Relaxed crystal structures

MgSbTe (P4/mmm), relaxed in r2SCAN+rVV10:
{"group": "P4/mmm", "cell": {"a": 4.211, "c": 10.384}, "sites": [["Mg", "2g", 0, 0, 0.2732], ["Sb", "1a", 0, 0, 0], ["Sb", "1c", 0.5, 0.5, 0], ["Te", "2h", 0.5, 0.5, 0.3043]]}

MgSbTe (P-3m1), relaxed in r2SCAN+rVV10:
{"group": "P-3m1", "cell": {"a": 4.467, "c": 11.818}, "sites": [["Mg", "2d", "1/3", "2/3", 0.9137], ["Te", "2d", "1/3", "2/3", 0.1604], ["Sb", "2d", "1/3", "2/3", 0.5628]]}

MgSbTe (P3m1), relaxed in r2SCAN+rVV10:
{"group": "P3m1", "cell": {"a": 4.465, "c": 146.041}, "sites": [["Te", "1a", 0, 0, 0], ["Te", "1b", "1/3", "2/3", 0.0264], ["Te", "1a", 0, 0, 0.0522], ["Te", "1b", "1/3", "2/3", 0.0781], ["Te", "1a", 0, 0, 0.1039], ["Te", "1b", "1/3", "2/3", 0.1298], ["Te", "1a", 0, 0, 0.1557], ["Te", "1b", "1/3", "2/3", 0.1815], ["Te", "1a", 0, 0, 0.2074], ["Te", "1b", "1/3", "2/3", 0.2332], ["Te", "1a", 0, 0, 0.2591], ["Te", "1b", "1/3", "2/3", 0.285], ["Te", "1a", 0, 0, 0.3108], ["Te", "1b", "1/3", "2/3", 0.3367], ["Te", "1a", 0, 0, 0.3626], ["Te", "1b", "1/3", "2/3", 0.3884], ["Te", "1a", 0, 0, 0.4143], ["Te", "1b", "1/3", "2/3", 0.4402], ["Te", "1a", 0, 0, 0.466], ["Te", "1b", "1/3", "2/3", 0.4919], ["Te", "1a", 0, 0, 0.5178], ["Te", "1b", "1/3", "2/3", 0.5436], ["Te", "1a", 0, 0, 0.5695], ["Te", "1b", "1/3", "2/3", 0.5953], ["Te", "1a", 0, 0, 0.6212], ["Te", "1b", "1/3", "2/3", 0.6471], ["Mg", "1b", "1/3", "2/3", 0.0073], ["Mg", "1a", 0, 0, 0.0331], ["Mg", "1b", "1/3", "2/3", 0.059], ["Mg", "1a", 0, 0, 0.0848], ["Mg", "1b", "1/3", "2/3", 0.1107], ["Mg", "1a", 0, 0, 0.1366], ["Mg", "1b", "1/3", "2/3", 0.1624], ["Mg", "1a", 0, 0, 0.1883], ["Mg", "1b", "1/3", "2/3", 0.2141], ["Mg", "1a", 0, 0, 0.24], ["Mg", "1b", "1/3", "2/3", 0.2659], ["Mg", "1a", 0, 0, 0.2917], ["Mg", "1b", "1/3", "2/3", 0.3176], ["Mg", "1a", 0, 0, 0.3435], ["Mg", "1b", "1/3", "2/3", 0.3693], ["Mg", "1a", 0, 0, 0.3952], ["Mg", "1b", "1/3", "2/3", 0.421], ["Mg", "1a", 0, 0, 0.4469], ["Mg", "1b", "1/3", "2/3", 0.4728], ["Mg", "1a", 0, 0, 0.4986], ["Mg", "1b", "1/3", "2/3", 0.5245], ["Mg", "1a", 0, 0, 0.5504], ["Mg", "1b", "1/3", "2/3", 0.5762], ["Mg", "1a", 0, 0, 0.6021], ["Mg", "1b", "1/3", "2/3", 0.6279], ["Mg", "1c", "2/3", "1/3", 0.6538], ["Sb", "1c", "2/3", "1/3", 0.6734], ["Sb", "1b", "1/3", "2/3", 0.6828], ["Sb", "1a", 0, 0, 0.6974], ["Sb", "1c", "2/3", "1/3", 0.7073], ["Sb", "1b", "1/3", "2/3", 0.722], ["Sb", "1a", 0, 0, 0.7319], ["Sb", "1c", "2/3", "1/3", 0.7468], ["Sb", "1b", "1/3", "2/3", 0.7567], ["Sb", "1a", 0, 0, 0.7717], ["Sb", "1c", "2/3", "1/3", 0.7816], ["Sb", "1b", "1/3", "2/3", 0.7967], ["Sb", "1a", 0, 0, 0.8066], ["Sb", "1c", "2/3", "1/3", 0.8217], ["Sb", "1b", "1/3", "2/3", 0.8317], ["Sb", "1a", 0, 0, 0.8468], ["Sb", "1c", "2/3", "1/3", 0.8568], ["Sb", "1b", "1/3", "2/3", 0.8718], ["Sb", "1a", 0, 0, 0.8818], ["Sb", "1c", "2/3", "1/3", 0.8969], ["Sb", "1b", "1/3", "2/3", 0.9069], ["Sb", "1a", 0, 0, 0.922], ["Sb", "1c", "2/3", "1/3", 0.932], ["Sb", "1b", "1/3", "2/3", 0.9471], ["Sb", "1a", 0, 0, 0.9571], ["Sb", "1c", "2/3", "1/3", 0.9726], ["Sb", "1b", "1/3", "2/3", 0.9826]]}

MgSbTe (Pm), relaxed in r2SCAN+rVV10:
{"group": "Pm", "cell": {"a": 4.5, "b": 4.443, "c": 116.707, "beta": 90.57}, "sites": [["Te", "1a", 0, 0, 0], ["Te", "1b", 0.6906, 0.5, 0.0267], ["Te", "1a", 0.1817, 0, 0.0549], ["Te", "1b", 0.6903, 0.5, 0.0832], ["Te", "1a", 0.1974, 0, 0.1114], ["Te", "1b", 0.7046, 0.5, 0.1397], ["Te", "1a", 0.2118, 0, 0.1679], ["Te", "1b", 0.719, 0.5, 0.1962], ["Te", "1a", 0.2262, 0, 0.2244], ["Te", "1b", 0.7334, 0.5, 0.2527], ["Te", "1a", 0.2405, 0, 0.2809], ["Te", "1b", 0.7476, 0.5, 0.3092], ["Te", "1a", 0.2548, 0, 0.3374], ["Te", "1b", 0.762, 0.5, 0.3657], ["Te", "1a", 0.2693, 0, 0.3939], ["Te", "1b", 0.7766, 0.5, 0.4222], ["Te", "1a", 0.2839, 0, 0.4504], ["Te", "1b", 0.7913, 0.5, 0.4787], ["Te", "1a", 0.2986, 0, 0.5069], ["Te", "1b", 0.806, 0.5, 0.5352], ["Te", "1a", 0.3134, 0, 0.5634], ["Te", "1b", 0.8208, 0.5, 0.5917], ["Te", "1a", 0.3284, 0, 0.62], ["Te", "1b", 0.834, 0.5, 0.6482], ["Mg", "1b", 0.1967, 0.5, 0.0123], ["Mg", "1a", 0.6775, 0, 0.0409], ["Mg", "1b", 0.1867, 0.5, 0.0692], ["Mg", "1a", 0.6938, 0, 0.0974], ["Mg", "1b", 0.201, 0.5, 0.1257], ["Mg", "1a", 0.7082, 0, 0.1539], ["Mg", "1b", 0.2154, 0.5, 0.1822], ["Mg", "1a", 0.7226, 0, 0.2104], ["Mg", "1b", 0.2298, 0.5, 0.2387], ["Mg", "1a", 0.7369, 0, 0.2669], ["Mg", "1b", 0.244, 0.5, 0.2952], ["Mg", "1a", 0.7512, 0, 0.3234], ["Mg", "1b", 0.2584, 0.5, 0.3517], ["Mg", "1a", 0.7657, 0, 0.3799], ["Mg", "1b", 0.273, 0.5, 0.4082], ["Mg", "1a", 0.7803, 0, 0.4364], ["Mg", "1b", 0.2876, 0.5, 0.4647], ["Mg", "1a", 0.795, 0, 0.4929], ["Mg", "1b", 0.3023, 0.5, 0.5212], ["Mg", "1a", 0.8098, 0, 0.5494], ["Mg", "1b", 0.3172, 0.5, 0.5777], ["Mg", "1a", 0.8248, 0, 0.6059], ["Mg", "1b", 0.3301, 0.5, 0.6342], ["Mg", "1a", 0.8557, 0, 0.6626], ["Sb", "1a", 0.3635, 0, 0.6792], ["Sb", "1b", 0.9594, 0.5, 0.6835], ["Sb", "1b", 0.9533, 0.5, 0.7083], ["Sb", "1a", 0.5222, 0, 0.7097], ["Sb", "1a", 0.5209, 0, 0.7346], ["Sb", "1b", 0.0929, 0.5, 0.7367], ["Sb", "1b", 0.0799, 0.5, 0.7616], ["Sb", "1a", 0.6524, 0, 0.7634], ["Sb", "1a", 0.6398, 0, 0.7883], ["Sb", "1b", 0.2121, 0.5, 0.7902], ["Sb", "1b", 0.1989, 0.5, 0.8151], ["Sb", "1a", 0.7714, 0, 0.817], ["Sb", "1a", 0.759, 0, 0.8418], ["Sb", "1b", 0.3311, 0.5, 0.8437], ["Sb", "1b", 0.3192, 0.5, 0.8686], ["Sb", "1a", 0.8913, 0, 0.8705], ["Sb", "1a", 0.8804, 0, 0.8953], ["Sb", "1b", 0.4522, 0.5, 0.8973], ["Sb", "1b", 0.4456, 0.5, 0.9221], ["Sb", "1a", 1.0184, 0, 0.924], ["Sb", "1a", 1.0107, 0, 0.9488], ["Sb", "1b", 0.5832, 0.5, 0.9511], ["Sb", "1b", 0.5879, 0.5, 0.9758], ["Sb", "1a", 0.1609, 0, 0.9767]]}

MgSbTe (Cm), relaxed in r2SCAN+rVV10:
{"group": "Cm", "cell": {"a": 19.936, "b": 4.485, "c": 4.423, "beta": 99.21}, "sites": [["Te", "2a", 0, 0, 0], ["Te", "2a", 0.6572, 0, 0.816], ["Mg", "2a", 0.5681, 0, 0.2637], ["Mg", "2a", 0.2403, 0, 0.8795], ["Sb", "2a", 0.3419, 0, 0.4556], ["Sb", "2a", 0.8625, 0, 0.0662]]}

MgSbTe (Pm), relaxed in r2SCAN+rVV10:
{"group": "Pm", "cell": {"a": 7.406, "b": 4.452, "c": 71.134, "beta": 90.06}, "sites": [["Mg", "1a", 0, 0, 0.001], ["Mg", "1b", 0.4819, 0.5, 0.0186], ["Mg", "1b", -0.0117, 0.5, 0.056], ["Mg", "1a", 0.4878, 0, 0.0749], ["Mg", "1a", -0.0116, 0, 0.1123], ["Mg", "1b", 0.4888, 0.5, 0.1311], ["Mg", "1b", -0.0109, 0.5, 0.1686], ["Mg", "1a", 0.4895, 0, 0.1874], ["Mg", "1a", -0.0101, 0, 0.2249], ["Mg", "1b", 0.4902, 0.5, 0.2436], ["Mg", "1b", -0.0094, 0.5, 0.2812], ["Mg", "1a", 0.4908, 0, 0.2999], ["Mg", "1a", -0.0087, 0, 0.3375], ["Mg", "1b", 0.4915, 0.5, 0.3562], ["Mg", "1b", -0.0081, 0.5, 0.3938], ["Mg", "1a", 0.4921, 0, 0.4125], ["Mg", "1a", -0.0074, 0, 0.45], ["Mg", "1b", 0.4926, 0.5, 0.4688], ["Mg", "1b", -0.0068, 0.5, 0.5063], ["Mg", "1a", 0.4932, 0, 0.5251], ["Mg", "1a", -0.0064, 0, 0.5624], ["Mg", "1b", 0.4942, 0.5, 0.5815], ["Mg", "1b", -0.0095, 0.5, 0.6186], ["Mg", "1a", 0.5192, 0, 0.6355], ["Te", "1a", 0.3733, 0, -0.0016], ["Te", "1b", 0.8614, 0.5, 0.0189], ["Te", "1b", 0.3635, 0.5, 0.0557], ["Te", "1a", 0.8637, 0, 0.0753], ["Te", "1a", 0.364, 0, 0.1118], ["Te", "1b", 0.8645, 0.5, 0.1317], ["Te", "1b", 0.3648, 0.5, 0.168], ["Te", "1a", 0.8652, 0, 0.188], ["Te", "1a", 0.3656, 0, 0.2243], ["Te", "1b", 0.8659, 0.5, 0.2443], ["Te", "1b", 0.3663, 0.5, 0.2806], ["Te", "1a", 0.8665, 0, 0.3006], ["Te", "1a", 0.367, 0, 0.3368], ["Te", "1b", 0.8672, 0.5, 0.3569], ["Te", "1b", 0.3676, 0.5, 0.3931], ["Te", "1a", 0.8678, 0, 0.4131], ["Te", "1a", 0.3683, 0, 0.4494], ["Te", "1b", 0.8684, 0.5, 0.4693], ["Te", "1b", 0.3689, 0.5, 0.5058], ["Te", "1a", 0.8689, 0, 0.5255], ["Te", "1a", 0.3694, 0, 0.5621], ["Te", "1b", 0.8696, 0.5, 0.5816], ["Te", "1b", 0.3698, 0.5, 0.6187], ["Te", "1a", 0.8867, 0, 0.6388], ["Sb", "1a", 0.4932, 0, 0.6769], ["Sb", "1b", 0.0183, 0.5, 0.6754], ["Sb", "1a", 0.1611, 0, 0.6982], ["Sb", "1b", 0.6762, 0.5, 0.6957], ["Sb", "1a", 0.8288, 0, 0.7295], ["Sb", "1b", 0.3314, 0.5, 0.7293], ["Sb", "1a", 0.4925, 0, 0.7506], ["Sb", "1b", -0.0052, 0.5, 0.7502], ["Sb", "1a", 0.1547, 0, 0.7823], ["Sb", "1b", 0.654, 0.5, 0.7822], ["Sb", "1a", 0.8176, 0, 0.8033], ["Sb", "1b", 0.3183, 0.5, 0.8033], ["Sb", "1a", 0.4782, 0, 0.8351], ["Sb", "1b", -0.0218, 0.5, 0.8351], ["Sb", "1a", 0.1416, 0, 0.8562], ["Sb", "1b", 0.6422, 0.5, 0.8562], ["Sb", "1a", 0.8017, 0, 0.8876], ["Sb", "1b", 0.3021, 0.5, 0.8884], ["Sb", "1a", 0.4681, 0, 0.9092], ["Sb", "1b", -0.0368, 0.5, 0.9089], ["Sb", "1a", 0.1265, 0, 0.9396], ["Sb", "1b", 0.6253, 0.5, 0.9435], ["Sb", "1a", 0.8039, 0, 0.9629], ["Sb", "1b", 0.2734, 0.5, 0.9619]]}

MgSbTe (Cm), relaxed in r2SCAN+rVV10:
{"group": "Cm", "cell": {"a": 7.909, "b": 4.432, "c": 144.349, "beta": 91.37}, "sites": [["Te", "2a", 0, 0, 0], ["Te", "2a", 0.6955, 0, 0.0264], ["Te", "2a", 0.0299, 0, 0.0524], ["Te", "2a", 0.7174, 0, 0.0784], ["Te", "2a", 0.0529, 0, 0.1044], ["Te", "2a", 0.7403, 0, 0.1305], ["Te", "2a", 0.0757, 0, 0.1565], ["Te", "2a", 0.7632, 0, 0.1825], ["Te", "2a", 0.0986, 0, 0.2085], ["Te", "2a", 0.786, 0, 0.2345], ["Te", "2a", 0.1214, 0, 0.2605], ["Te", "2a", 0.8087, 0, 0.2865], ["Te", "2a", 0.1441, 0, 0.3126], ["Te", "2a", 0.8315, 0, 0.3386], ["Te", "2a", 0.1668, 0, 0.3646], ["Te", "2a", 0.8542, 0, 0.3906], ["Te", "2a", 0.1895, 0, 0.4166], ["Te", "2a", 0.8768, 0, 0.4426], ["Te", "2a", 0.2121, 0, 0.4686], ["Te", "2a", 0.8994, 0, 0.4946], ["Te", "2a", 0.2346, 0, 0.5207], ["Te", "2a", 0.9219, 0, 0.5467], ["Te", "2a", 0.2572, 0, 0.5727], ["Te", "2a", 0.9445, 0, 0.5987], ["Te", "2a", 0.2794, 0, 0.6247], ["Te", "2a", 0.9721, 0, 0.6507], ["Mg", "2a", 0.6706, 0, 0.0072], ["Mg", "2a", 0.0275, 0, 0.0331], ["Mg", "2a", 0.7036, 0, 0.0591], ["Mg", "2a", 0.0495, 0, 0.0851], ["Mg", "2a", 0.7266, 0, 0.1111], ["Mg", "2a", 0.0724, 0, 0.1372], ["Mg", "2a", 0.7495, 0, 0.1632], ["Mg", "2a", 0.0953, 0, 0.1892], ["Mg", "2a", 0.7723, 0, 0.2152], ["Mg", "2a", 0.1181, 0, 0.2412], ["Mg", "2a", 0.7951, 0, 0.2672], ["Mg", "2a", 0.1409, 0, 0.2932], ["Mg", "2a", 0.8178, 0, 0.3193], ["Mg", "2a", 0.1636, 0, 0.3453], ["Mg", "2a", 0.8406, 0, 0.3713], ["Mg", "2a", 0.1863, 0, 0.3973], ["Mg", "2a", 0.8632, 0, 0.4233], ["Mg", "2a", 0.2089, 0, 0.4493], ["Mg", "2a", 0.8858, 0, 0.4753], ["Mg", "2a", 0.2315, 0, 0.5013], ["Mg", "2a", 0.9084, 0, 0.5274], ["Mg", "2a", 0.254, 0, 0.5534], ["Mg", "2a", 0.9309, 0, 0.5794], ["Mg", "2a", 0.2766, 0, 0.6054], ["Mg", "2a", 0.953, 0, 0.6314], ["Mg", "2a", 0.3058, 0, 0.6575], ["Sb", "2a", 0.2473, 0, 0.6769], ["Sb", "2a", 0.9002, 0, 0.6869], ["Sb", "2a", 0.6088, 0, 0.7008], ["Sb", "2a", 0.2516, 0, 0.7114], ["Sb", "2a", -0.0308, 0, 0.7252], ["Sb", "2a", 0.61, 0, 0.736], ["Sb", "2a", 0.3308, 0, 0.7497], ["Sb", "2a", -0.0297, 0, 0.7606], ["Sb", "2a", 0.6923, 0, 0.7743], ["Sb", "2a", 0.3311, 0, 0.7852], ["Sb", "2a", 0.0536, 0, 0.7988], ["Sb", "2a", 0.692, 0, 0.8098], ["Sb", "2a", 0.4148, 0, 0.8234], ["Sb", "2a", 0.053, 0, 0.8343], ["Sb", "2a", 0.776, 0, 0.848], ["Sb", "2a", 0.4144, 0, 0.8589], ["Sb", "2a", 0.1374, 0, 0.8726], ["Sb", "2a", 0.7766, 0, 0.8835], ["Sb", "2a", 0.4995, 0, 0.8973], ["Sb", "2a", 0.14, 0, 0.9081], ["Sb", "2a", 0.8628, 0, 0.922], ["Sb", "2a", 0.5057, 0, 0.9327], ["Sb", "2a", 0.2287, 0, 0.947], ["Sb", "2a", 0.8754, 0, 0.9575], ["Sb", "2a", 0.6024, 0, 0.9725], ["Sb", "2a", 0.2611, 0, 0.9827]]}

MgSbTe (P3m1), relaxed in r2SCAN+rVV10:
{"group": "P3m1", "cell": {"a": 4.227, "c": 139.111}, "sites": [["Te", "1a", 0, 0, 0], ["Te", "1c", "2/3", "1/3", 0.0241], ["Te", "1b", "1/3", "2/3", 0.0486], ["Te", "1c", "2/3", "1/3", 0.073], ["Te", "1b", "1/3", "2/3", 0.0975], ["Te", "1c", "2/3", "1/3", 0.122], ["Te", "1b", "1/3", "2/3", 0.1464], ["Te", "1c", "2/3", "1/3", 0.1709], ["Te", "1b", "1/3", "2/3", 0.1954], ["Te", "1c", "2/3", "1/3", 0.2199], ["Te", "1b", "1/3", "2/3", 0.2443], ["Te", "1c", "2/3", "1/3", 0.2688], ["Te", "1b", "1/3", "2/3", 0.2933], ["Te", "1c", "2/3", "1/3", 0.3178], ["Te", "1b", "1/3", "2/3", 0.3422], ["Te", "1c", "2/3", "1/3", 0.3667], ["Te", "1b", "1/3", "2/3", 0.3912], ["Te", "1c", "2/3", "1/3", 0.4157], ["Te", "1b", "1/3", "2/3", 0.4401], ["Te", "1c", "2/3", "1/3", 0.4646], ["Te", "1b", "1/3", "2/3", 0.4891], ["Te", "1c", "2/3", "1/3", 0.5136], ["Te", "1b", "1/3", "2/3", 0.538], ["Te", "1c", "2/3", "1/3", 0.5625], ["Te", "1b", "1/3", "2/3", 0.587], ["Te", "1c", "2/3", "1/3", 0.6115], ["Mg", "1b", "1/3", "2/3", 0.0116], ["Mg", "1a", 0, 0, 0.0361], ["Mg", "1a", 0, 0, 0.0606], ["Mg", "1a", 0, 0, 0.0851], ["Mg", "1a", 0, 0, 0.1096], ["Mg", "1a", 0, 0, 0.1341], ["Mg", "1a", 0, 0, 0.1585], ["Mg", "1a", 0, 0, 0.183], ["Mg", "1a", 0, 0, 0.2075], ["Mg", "1a", 0, 0, 0.232], ["Mg", "1a", 0, 0, 0.2564], ["Mg", "1a", 0, 0, 0.2809], ["Mg", "1a", 0, 0, 0.3054], ["Mg", "1a", 0, 0, 0.3299], ["Mg", "1a", 0, 0, 0.3543], ["Mg", "1a", 0, 0, 0.3788], ["Mg", "1a", 0, 0, 0.4033], ["Mg", "1a", 0, 0, 0.4278], ["Mg", "1a", 0, 0, 0.4522], ["Mg", "1a", 0, 0, 0.4767], ["Mg", "1a", 0, 0, 0.5012], ["Mg", "1a", 0, 0, 0.5257], ["Mg", "1a", 0, 0, 0.5501], ["Mg", "1a", 0, 0, 0.5746], ["Mg", "1a", 0, 0, 0.599], ["Mg", "1a", 0, 0, 0.6234], ["Sb", "1b", "1/3", "2/3", 0.6371], ["Sb", "1c", "2/3", "1/3", 0.6491], ["Sb", "1a", 0, 0, 0.6649], ["Sb", "1b", "1/3", "2/3", 0.6765], ["Sb", "1c", "2/3", "1/3", 0.6927], ["Sb", "1a", 0, 0, 0.7041], ["Sb", "1b", "1/3", "2/3", 0.7206], ["Sb", "1c", "2/3", "1/3", 0.7319], ["Sb", "1a", 0, 0, 0.7486], ["Sb", "1b", "1/3", "2/3", 0.7598], ["Sb", "1c", "2/3", "1/3", 0.7767], ["Sb", "1a", 0, 0, 0.7878], ["Sb", "1b", "1/3", "2/3", 0.8047], ["Sb", "1c", "2/3", "1/3", 0.8158], ["Sb", "1a", 0, 0, 0.8327], ["Sb", "1b", "1/3", "2/3", 0.8439], ["Sb", "1c", "2/3", "1/3", 0.8607], ["Sb", "1a", 0, 0, 0.8719], ["Sb", "1b", "1/3", "2/3", 0.8886], ["Sb", "1c", "2/3", "1/3", 0.8998], ["Sb", "1a", 0, 0, 0.9166], ["Sb", "1b", "1/3", "2/3", 0.9279], ["Sb", "1c", "2/3", "1/3", 0.9448], ["Sb", "1a", 0, 0, 0.9562], ["Sb", "1b", "1/3", "2/3", 0.9727], ["Sb", "1c", "2/3", "1/3", 0.9842]]}

MgSbTe (R3m), relaxed in r2SCAN+rVV10:
{"group": "R3m", "cell": {"a": 4.466, "c": 135.203}, "sites": [["Mg", "3a", 0, 0, 0], ["Mg", "3a", 0, 0, 0.0558], ["Mg", "3a", 0, 0, 0.1117], ["Mg", "3a", 0, 0, 0.1675], ["Mg", "3a", 0, 0, 0.3055], ["Mg", "3a", 0, 0, 0.3612], ["Mg", "3a", 0, 0, 0.4171], ["Mg", "3a", 0, 0, 0.4729], ["Sb", "3a", 0, 0, 0.1886], ["Sb", "3a", 0, 0, 0.2255], ["Sb", "3a", 0, 0, 0.2687], ["Sb", "3a", 0, 0, 0.5323], ["Sb", "3a", 0, 0, 0.5748], ["Sb", "3a", 0, 0, 0.6128], ["Sb", "3a", 0, 0, 0.8814], ["Sb", "3a", 0, 0, 0.9189], ["Te", "3a", 0, 0, 0.0207], ["Te", "3a", 0, 0, 0.0765], ["Te", "3a", 0, 0, 0.1324], ["Te", "3a", 0, 0, 0.3262], ["Te", "3a", 0, 0, 0.382], ["Te", "3a", 0, 0, 0.4378], ["Te", "3a", 0, 0, 0.4936], ["Te", "3a", 0, 0, 0.9644]]}
